Relaxed structures from a DFT study of Al (Fm-3m); in tension along [221]

They can include metastable forms, forms that only their symmetry keeps from distorting, and reference structures, such as a clean host or a free molecule. Many lattices were held, and may come from another functional.

The crystal (Al), relaxed in r2SCAN with its tensile strain held at 1% and its other strains free:
{"group": "C2/m", "cell": {"a": 4.874, "b": 2.813, "c": 2.845, "beta": 125.26}, "sites": [["Al", "2a", 0, 0, 0]]}

The crystal (Al), relaxed in r2SCAN with its tensile strain held at 2.5% and its other strains free:
{"group": "C2/m", "cell": {"a": 4.863, "b": 2.804, "c": 2.883, "beta": 125.33}, "sites": [["Al", "2a", 0, 0, 0]]}

The crystal (Al), relaxed in r2SCAN with its tensile strain held at 5% and its other strains free:
{"group": "C2/m", "cell": {"a": 4.849, "b": 2.791, "c": 2.949, "beta": 125.55}, "sites": [["Al", "2a", 0, 0, 0]]}

The crystal (Al), relaxed in r2SCAN with its tensile strain held at 7.5% and its other strains free:
{"group": "C2/m", "cell": {"a": 4.84, "b": 2.778, "c": 3.019, "beta": 125.96}, "sites": [["Al", "2a", 0, 0, 0]]}

The crystal (Al), relaxed in r2SCAN with its tensile strain held at 10% and its other strains free:
{"group": "C2/m", "cell": {"a": 4.837, "b": 2.769, "c": 3.096, "beta": 126.88}, "sites": [["Al", "2a", 0, 0, 0]]}

The crystal (Al), relaxed in r2SCAN with its tensile strain held at 15% and its other strains free:
{"group": "C2/m", "cell": {"a": 4.857, "b": 2.749, "c": 3.268, "beta": 129.63}, "sites": [["Al", "2a", 0, 0, 0]]}

The crystal (Al), relaxed in r2SCAN with its tensile strain held at 12.5% and its other strains free:
{"group": "C2/m", "cell": {"a": 4.842, "b": 2.762, "c": 3.182, "beta": 128.23}, "sites": [["Al", "2a", 0, 0, 0]]}

The crystal (Al), relaxed in PBEsol with its tensile strain held at 1% and its other strains free:
{"group": "C2/m", "cell": {"a": 4.907, "b": 2.833, "c": 2.865, "beta": 125.28}, "sites": [["Al", "2a", 0, 0, 0]]}

The crystal (Al), relaxed in PBEsol with its tensile strain held at 2.5% and its other strains free:
{"group": "C2/m", "cell": {"a": 4.894, "b": 2.823, "c": 2.905, "beta": 125.41}, "sites": [["Al", "2a", 0, 0, 0]]}

The crystal (Al), relaxed in PBEsol with its tensile strain held at 5% and its other strains free:
{"group": "C2/m", "cell": {"a": 4.879, "b": 2.808, "c": 2.972, "beta": 125.72}, "sites": [["Al", "2a", 0, 0, 0]]}

The crystal (Al), relaxed in PBEsol with its tensile strain held at 7.5% and its other strains free:
{"group": "C2/m", "cell": {"a": 4.872, "b": 2.796, "c": 3.044, "beta": 126.26}, "sites": [["Al", "2a", 0, 0, 0]]}

The crystal (Al), relaxed in PBEsol with its tensile strain held at 10% and its other strains free:
{"group": "C2/m", "cell": {"a": 4.871, "b": 2.786, "c": 3.125, "beta": 127.28}, "sites": [["Al", "2a", 0, 0, 0]]}

The crystal (Al), relaxed in PBEsol with its tensile strain held at 15% and its other strains free:
{"group": "C2/m", "cell": {"a": 4.896, "b": 2.764, "c": 3.296, "beta": 129.93}, "sites": [["Al", "2a", 0, 0, 0]]}

The crystal (Al), relaxed in PBEsol with its tensile strain held at 17.5% and its other strains free:
{"group": "C2/m", "cell": {"a": 4.915, "b": 2.754, "c": 3.388, "beta": 131.68}, "sites": [["Al", "2a", 0, 0, 0]]}

The crystal (Al), relaxed in PBEsol with its tensile strain held at 12.5% and its other strains free:
{"group": "C2/m", "cell": {"a": 4.878, "b": 2.778, "c": 3.21, "beta": 128.61}, "sites": [["Al", "2a", 0, 0, 0]]}

The crystal (Al), relaxed in RPBE with its tensile strain held at 1% and its other strains free:
{"group": "C2/m", "cell": {"a": 4.963, "b": 2.865, "c": 2.898, "beta": 125.27}, "sites": [["Al", "2a", 0, 0, 0]]}

The crystal (Al), relaxed in RPBE with its tensile strain held at 2.5% and its other strains free:
{"group": "C2/m", "cell": {"a": 4.95, "b": 2.855, "c": 2.938, "beta": 125.4}, "sites": [["Al", "2a", 0, 0, 0]]}

The crystal (Al), relaxed in RPBE with its tensile strain held at 5% and its other strains free:
{"group": "C2/m", "cell": {"a": 4.935, "b": 2.839, "c": 3.007, "beta": 125.71}, "sites": [["Al", "2a", 0, 0, 0]]}

The crystal (Al), relaxed in RPBE with its tensile strain held at 7.5% and its other strains free:
{"group": "C2/m", "cell": {"a": 4.928, "b": 2.825, "c": 3.079, "beta": 126.23}, "sites": [["Al", "2a", 0, 0, 0]]}

The crystal (Al), relaxed in RPBE with its tensile strain held at 10% and its other strains free:
{"group": "C2/m", "cell": {"a": 4.929, "b": 2.815, "c": 3.159, "beta": 127.19}, "sites": [["Al", "2a", 0, 0, 0]]}

The crystal (Al), relaxed in RPBE with its tensile strain held at 15% and its other strains free:
{"group": "C2/m", "cell": {"a": 4.954, "b": 2.791, "c": 3.331, "beta": 129.78}, "sites": [["Al", "2a", 0, 0, 0]]}

The crystal (Al), relaxed in RPBE with its tensile strain held at 17.5% and its other strains free:
{"group": "C2/m", "cell": {"a": 4.975, "b": 2.78, "c": 3.424, "beta": 131.44}, "sites": [["Al", "2a", 0, 0, 0]]}

The crystal (Al), relaxed in RPBE with its tensile strain held at 12.5% and its other strains free:
{"group": "C2/m", "cell": {"a": 4.936, "b": 2.806, "c": 3.245, "beta": 128.47}, "sites": [["Al", "2a", 0, 0, 0]]}
